Relaxed surfaces of Mn5Ga2Si (I4/mmm)

Miller indices refer to the conventional cell with roughly a = 3.8 Å, c = 14.0 Å. A slab's termination, or an adsorbate's site, needn't be the most stable one. Unless it was free, the lattice is the bulk crystal's, which may come from another functional.

A (114) slab (10 Ga, 25 Mn and 5 Si atoms, net moment 43.3 μB), relaxed in r2SCAN:
40
Lattice="5.2944 0 0 2.6472 9.0277 0 0 0 22.9189" pbc="T T F"
Ga 2.647 4.576 6.917
Mn 1.341 2.26 7.012
Mn 3.953 2.26 7.012
Ga 5.294 4.54 7.004
Si 2.647 0.024 7.095
Mn 5.294 0.01 7.142
Mn 3.971 6.776 7.127
Mn 6.617 6.776 7.127
Mn 1.325 0.667 9.297
Mn 3.969 0.667 9.297
Ga 2.647 3.011 9.269
Ga 5.294 2.977 9.26
Si 2.647 7.448 9.31
Mn 5.294 7.476 9.28
Mn 3.981 5.241 9.374
Mn 6.608 5.241 9.374
Mn 3.972 8.152 11.428
Mn 6.617 8.152 11.428
Ga 2.647 1.402 11.456
Ga 5.294 1.416 11.463
Mn 1.322 3.693 11.491
Mn 3.972 3.693 11.491
Mn 2.647 5.923 11.459
Si 5.294 5.923 11.459
Mn 3.981 6.605 13.545
Mn 6.608 6.605 13.545
Mn 1.322 2.151 13.622
Mn 3.972 2.151 13.622
Si 2.647 4.398 13.609
Mn 5.294 4.37 13.639
Ga 2.647 8.835 13.65
Ga 5.294 8.869 13.659
Mn 2.647 2.808 15.777
Si 5.294 2.794 15.824
Mn 3.971 5.069 15.792
Mn 6.617 5.069 15.792
Mn 1.306 0.558 15.906
Mn 3.988 0.558 15.906
Ga 5.294 7.306 15.915
Ga 2.647 7.27 16.002

A (116) slab (24 Ga, 60 Mn and 12 Si atoms, net moment 103.7 μB), relaxed in r2SCAN:
96
Lattice="5.2944 0 0 0 21.5905 0 0 0 25.0701" pbc="T T F"
Ga 0 2.816 7.072
Ga 2.647 2.753 7.109
Mn 1.323 15.57 7.547
Mn 3.971 15.57 7.547
Mn 1.328 4.859 7.696
Mn 3.967 4.859 7.696
Si 2.647 17.801 7.947
Si 2.647 7.028 7.992
Mn 0 17.757 7.978
Mn 0 7.016 8.065
Mn 1.334 19.972 8.322
Mn 3.96 19.972 8.322
Mn 1.348 9.188 8.385
Mn 3.946 9.188 8.385
Ga 0 0.618 8.738
Ga 2.647 11.449 8.731
Ga 2.647 0.614 8.78
Ga 0 11.407 8.776
Mn 1.327 13.53 9.425
Mn 3.968 13.53 9.425
Mn 1.324 2.764 9.453
Mn 3.97 2.764 9.453
Mn 2.647 15.714 9.815
Si 0 4.948 9.906
Mn 2.647 4.96 9.9
Si 0 15.725 9.851
Mn 1.324 17.917 10.237
Mn 3.971 17.917 10.237
Mn 1.325 7.131 10.283
Mn 3.969 7.131 10.283
Ga 0 9.403 10.693
Ga 2.647 9.429 10.727
Ga 0 20.203 10.67
Ga 2.647 20.219 10.704
Mn 1.316 0.822 11.195
Mn 3.978 0.822 11.195
Mn 1.316 11.606 11.23
Mn 3.979 11.606 11.23
Mn 0 13.793 11.631
Si 2.647 13.768 11.648
Mn 0 2.992 11.651
Si 2.647 2.993 11.655
Mn 1.321 5.189 12.094
Mn 3.973 5.189 12.094
Mn 1.329 15.964 12.059
Mn 3.965 15.964 12.059
Ga 2.647 7.421 12.546
Ga 0 18.233 12.524
Ga 2.647 18.201 12.513
Ga 0 7.454 12.557
Mn 1.318 9.69 13.011
Mn 3.976 9.69 13.011
Mn 1.326 20.465 12.977
Mn 3.968 20.465 12.977
Si 0 1.07 13.415
Mn 2.647 1.072 13.419
Si 0 11.886 13.422
Mn 2.647 11.861 13.439
Mn 1.332 14.048 13.84
Mn 3.963 14.048 13.84
Mn 1.331 3.242 13.875
Mn 3.963 3.242 13.875
Ga 0 16.225 14.343
Ga 0 5.436 14.366
Ga 2.647 5.451 14.4
Ga 2.647 16.252 14.377
Mn 1.323 7.737 14.833
Mn 3.971 7.737 14.833
Mn 1.322 18.523 14.787
Mn 3.973 18.523 14.787
Si 2.647 9.929 15.219
Mn 0 20.694 15.17
Si 2.647 20.707 15.164
Mn 0 9.941 15.255
Mn 1.323 1.299 15.617
Mn 3.971 1.299 15.617
Mn 1.321 12.124 15.645
Mn 3.974 12.124 15.645
Ga 0 3.449 16.29
Ga 2.647 3.446 16.332
Ga 0 14.205 16.339
Ga 2.647 14.247 16.294
Mn 1.313 5.682 16.748
Mn 3.981 5.682 16.748
Mn 1.299 16.466 16.685
Mn 3.996 16.466 16.685
Mn 2.647 18.638 17.005
Si 0 7.853 17.123
Mn 2.647 7.898 17.092
Si 0 18.627 17.078
Mn 1.32 20.795 17.374
Mn 3.975 20.795 17.374
Mn 1.324 10.085 17.523
Mn 3.97 10.085 17.523
Ga 2.647 1.248 17.998
Ga 0 1.311 17.961
